Relaxed structures: Ta(110) on TiAl-ended Ti3AlC(001) (antiperovskite structure)

The metal film is strained to fit the substrate, and the learned potential PET-MAD placed it. DFT then relaxed the substrate's upper half and the film's two nearest planes, with the rest of the film rigid.

The substrate's slab alone (8 Al, 8 C and 24 Ti atoms), relaxed in r2SCAN+rVV10:
40
Lattice="8.3208 0 0 0 8.3208 0 0 0 26.8361" pbc="T T F"
C 2.081 2.081 5.5
C 6.241 2.081 5.5
C 2.081 6.241 5.5
C 6.241 6.241 5.5
Ti 2.08 0 5.813
Ti 6.24 0 5.813
Ti 0 2.08 5.815
Ti 4.16 2.08 5.815
Ti 2.08 4.16 5.813
Ti 6.24 4.16 5.813
Ti 0 6.241 5.815
Ti 4.16 6.241 5.815
Al 0 0 7.747
Al 4.16 0 7.747
Ti 2.08 2.08 7.747
Ti 6.24 2.08 7.747
Al 0 4.16 7.747
Al 4.16 4.16 7.747
Ti 2.08 6.241 7.747
Ti 6.24 6.241 7.747
Ti 2.08 0 9.827
Ti 6.24 0 9.827
Ti 0 2.08 9.827
C 2.08 2.08 9.827
Ti 4.16 2.08 9.827
C 6.24 2.08 9.827
Ti 2.08 4.16 9.827
Ti 6.24 4.16 9.827
Ti 0 6.241 9.827
C 2.08 6.241 9.827
Ti 4.16 6.241 9.827
C 6.24 6.241 9.827
Al 0 0 11.765
Al 4.16 0 11.765
Al 0 4.16 11.765
Al 4.16 4.16 11.765
Ti 2.08 2.08 11.875
Ti 6.24 2.08 11.875
Ti 2.08 6.241 11.875
Ti 6.24 6.241 11.875

The strained film alone (36 Ta atoms), relaxed in r2SCAN+rVV10:
36
Lattice="8.3208 0 0 0 8.3208 0 0 0 26.8361" pbc="T T F"
Ta 4.194 0.763 14.126
Ta 6.967 1.687 14.126
Ta 1.42 2.612 14.126
Ta 4.194 3.536 14.126
Ta 6.967 4.461 14.126
Ta 1.42 5.386 14.126
Ta 4.194 6.31 14.126
Ta 6.967 7.234 14.126
Ta 1.42 8.159 14.126
Ta 0.033 0.763 16.367
Ta 2.806 1.687 16.367
Ta 5.58 2.612 16.367
Ta 0.033 3.536 16.367
Ta 2.806 4.461 16.367
Ta 5.58 5.385 16.367
Ta 0.033 6.31 16.367
Ta 2.806 7.234 16.367
Ta 5.58 8.159 16.367
Ta 4.193 0.762 18.682
Ta 6.967 1.687 18.682
Ta 1.42 2.612 18.682
Ta 4.193 3.536 18.682
Ta 6.967 4.461 18.682
Ta 1.42 5.385 18.682
Ta 4.193 6.31 18.682
Ta 6.967 7.234 18.682
Ta 1.42 8.159 18.682
Ta 0.033 0.762 21.012
Ta 2.807 1.687 21.012
Ta 5.58 2.612 21.012
Ta 0.033 3.536 21.012
Ta 2.807 4.461 21.012
Ta 5.58 5.385 21.012
Ta 0.033 6.31 21.012
Ta 2.807 7.234 21.012
Ta 5.58 8.159 21.012
